Relaxed structures from a DFT study of Zn on Si's site next to a vacancy of Si in Si (Fd-3m)

They can include metastable forms and reference structures, such as a clean host or a free molecule. Learned potentials proposed many of the starting structures, and made any amorphous part.

A periodic cell (Si214Zn, charge -2, net moment 2 μB), relaxed in HSE06:
215
Lattice="16.3327 0 0 0 0 16.3327 0 -16.3327 0" pbc="T T T"
Si 0.676 -15.652 0.674
Si 6.118 -15.656 0.673
Si 11.574 -15.654 0.683
Si 3.403 -12.932 0.679
Si 8.856 -12.937 0.692
Si 14.293 -12.934 0.683
Si 0.68 -10.203 0.679
Si 6.127 -10.209 0.682
Si 11.577 -10.217 0.692
Si 3.4 -7.481 0.675
Si 8.849 -7.487 0.682
Si 14.295 -7.479 0.673
Si 6.12 -4.761 0.675
Si 11.572 -4.764 0.68
Si 0.675 -4.749 0.661
Si 3.389 -2.035 0.661
Si 8.842 -2.041 0.679
Si 14.291 -2.036 0.674
Si 4.769 -14.292 2.042
Si 15.652 -14.296 2.048
Si 2.04 -11.568 2.042
Si 7.491 -11.572 2.046
Si 10.211 -8.852 2.046
Si 15.649 -8.854 2.048
Si 4.763 -8.845 2.039
Si 2.034 -6.116 2.029
Si 7.484 -6.123 2.039
Si 12.931 -6.13 2.042
Si 4.755 -3.395 2.029
Si 10.208 -3.4 2.042
Si 15.651 -3.398 2.039
Si 2.037 -0.679 2.038
Si 7.494 -0.677 2.049
Si 12.936 -0.68 2.048
Si 10.223 -14.297 2.06
Si 12.936 -11.583 2.06
Si 3.405 -15.652 3.4
Si 8.876 -15.665 3.431
Si 14.299 -15.66 3.42
Si 11.593 -12.954 3.437
Si 0.683 -12.933 3.409
Si 6.137 -12.937 3.411
Si 3.406 -10.21 3.404
Si 8.857 -10.218 3.412
Si 14.304 -10.236 3.431
Si 0.68 -7.484 3.397
Si 6.127 -7.488 3.404
Si 11.577 -7.498 3.411
Si 3.398 -4.759 3.396
Si 8.849 -4.767 3.404
Si 14.291 -4.766 3.4
Si 0.676 -2.037 3.407
Si 6.124 -2.041 3.397
Si 11.573 -2.044 3.409
Si 2.043 -14.297 4.765
Si 7.505 -14.297 4.778
Si 12.955 -14.316 4.818
Si 4.77 -11.573 4.768
Si 10.221 -11.582 4.776
Si 15.65 -11.621 4.816
Si 7.491 -8.852 4.766
Si 12.936 -8.865 4.778
Si 2.04 -8.847 4.763
Si 4.762 -6.123 4.76
Si 10.213 -6.131 4.768
Si 15.653 -6.127 4.761
Si 2.04 -3.401 4.764
Si 7.487 -3.4 4.763
Si 12.936 -3.403 4.764
Si 4.766 -0.681 4.761
Si 10.261 -0.678 4.816
Si 15.657 -0.685 4.789
Si 6.128 -15.654 6.129
Si 0.685 -15.638 6.143
Si 8.882 -12.954 6.148
Si 3.402 -12.931 6.126
Si 0.683 -10.215 6.128
Si 6.137 -10.217 6.132
Si 11.593 -10.242 6.148
Si 3.403 -7.485 6.127
Si 8.856 -7.498 6.132
Si 14.293 -7.488 6.129
Si 0.675 -4.762 6.124
Si 6.124 -4.764 6.127
Si 11.571 -4.763 6.126
Si 3.401 -2.035 6.124
Si 8.854 -2.044 6.128
Si 14.278 -2.046 6.143
Si 11.675 -15.709 6.23
Si 14.349 -13.035 6.23
Si 4.759 -14.296 7.49
Si 10.262 -14.316 7.51
Si 2.043 -11.57 7.491
Si 7.505 -11.583 7.491
Si 12.955 -11.623 7.51
Si 10.223 -8.865 7.491
Si 15.652 -8.853 7.491
Si 4.769 -8.848 7.486
Si 2.038 -6.118 7.483
Si 7.487 -6.13 7.486
Si 12.935 -6.119 7.49
Si 4.757 -3.399 7.483
Si 10.209 -3.403 7.491
Si 15.666 -3.383 7.481
Si 2.023 -0.694 7.481
Si 7.493 -0.68 7.491
Si 15.646 -14.464 7.659
Si 13.103 -0.674 7.659
Si 3.378 -15.648 8.842
Si 0.685 -12.949 8.833
Si 6.128 -12.934 8.848
Si 3.405 -10.205 8.846
Si 0.676 -7.479 8.847
Si 6.118 -7.478 8.85
Si 11.574 -7.488 8.848
Si 8.845 -4.766 8.846
Si 3.35 -4.711 8.849
Si 14.287 -4.738 8.842
Si 6.119 -2.036 8.846
Si 11.588 -2.046 8.833
Si 8.865 -15.66 8.854
Si 11.675 -13.035 8.904
Si 8.876 -10.236 8.859
Si 14.299 -10.225 8.854
Si 0.508 -1.868 8.853
Zn 14.968 0.001 9.521
Si 13.103 -14.464 10.2
Si 2.022 -14.287 10.221
Si 7.493 -14.296 10.207
Si 4.766 -11.567 10.208
Si 10.26 -11.621 10.205
Si 15.657 -11.594 10.212
Si 7.493 -8.854 10.204
Si 12.936 -8.853 10.207
Si 2.037 -8.844 10.206
Si 4.735 -6.096 10.195
Si 10.206 -6.127 10.208
Si 15.645 -6.107 10.2
Si 7.483 -3.398 10.206
Si 12.926 -3.383 10.221
Si 1.936 -3.297 10.15
Si 4.746 -0.673 10.2
Si 10.233 -0.685 10.212
Si 0.508 -15.66 11.396
Si 14.299 -1.868 11.396
Si 0.656 -4.709 11.544
Si 3.349 -2.017 11.544
Si 6.119 -15.652 11.563
Si 11.588 -15.638 11.572
Si 3.401 -12.93 11.563
Si 8.854 -12.933 11.571
Si 14.278 -12.949 11.572
Si 0.676 -10.213 11.564
Si 6.124 -10.203 11.568
Si 11.573 -10.215 11.571
Si 3.389 -7.467 11.562
Si 8.842 -7.484 11.568
Si 14.291 -7.479 11.563
Si 11.569 -4.762 11.563
Si 6.106 -4.749 11.562
Si 8.852 -2.037 11.564
Si 15.595 -3.297 12.824
Si 1.937 -0.623 12.824
Si 4.757 -14.289 12.926
Si 10.209 -14.297 12.93
Si 15.666 -14.287 12.91
Si 2.04 -11.569 12.928
Si 7.487 -11.568 12.927
Si 12.936 -11.57 12.93
Si 4.755 -8.835 12.922
Si 10.208 -8.847 12.927
Si 15.651 -8.844 12.925
Si 2.018 -6.09 12.906
Si 7.474 -6.116 12.922
Si 12.928 -6.118 12.926
Si 4.729 -3.379 12.906
Si 10.209 -3.401 12.928
Si 7.483 -0.679 12.925
Si 12.926 -0.693 12.91
Si 3.351 -15.655 14.239
Si 14.294 -4.711 14.239
Si 0.656 -2.017 14.237
Si 8.845 -15.652 14.293
Si 14.287 -15.648 14.266
Si 0.675 -12.93 14.289
Si 6.124 -12.932 14.291
Si 11.571 -12.931 14.29
Si 3.398 -10.202 14.286
Si 8.849 -10.21 14.294
Si 14.291 -10.206 14.293
Si 0.675 -7.467 14.276
Si 6.12 -7.481 14.288
Si 11.572 -7.485 14.291
Si 3.39 -4.751 14.278
Si 8.841 -4.759 14.286
Si 6.106 -2.035 14.276
Si 11.569 -2.035 14.289
Si 2.038 -14.289 15.645
Si 12.935 -14.296 15.647
Si 4.762 -11.566 15.65
Si 2.034 -8.835 15.643
Si 4.754 -6.115 15.642
Si 10.205 -6.123 15.65
Si 15.64 -6.096 15.623
Si 2.018 -3.379 15.617
Si 7.474 -3.395 15.643
Si 12.928 -3.399 15.645
Si 4.736 -0.668 15.623
Si 15.645 -0.673 15.634
Si 7.487 -14.292 15.657
Si 10.213 -11.573 15.658
Si 15.653 -11.567 15.654
Si 7.484 -8.845 15.65
Si 12.931 -8.848 15.657
Si 10.206 -0.681 15.654
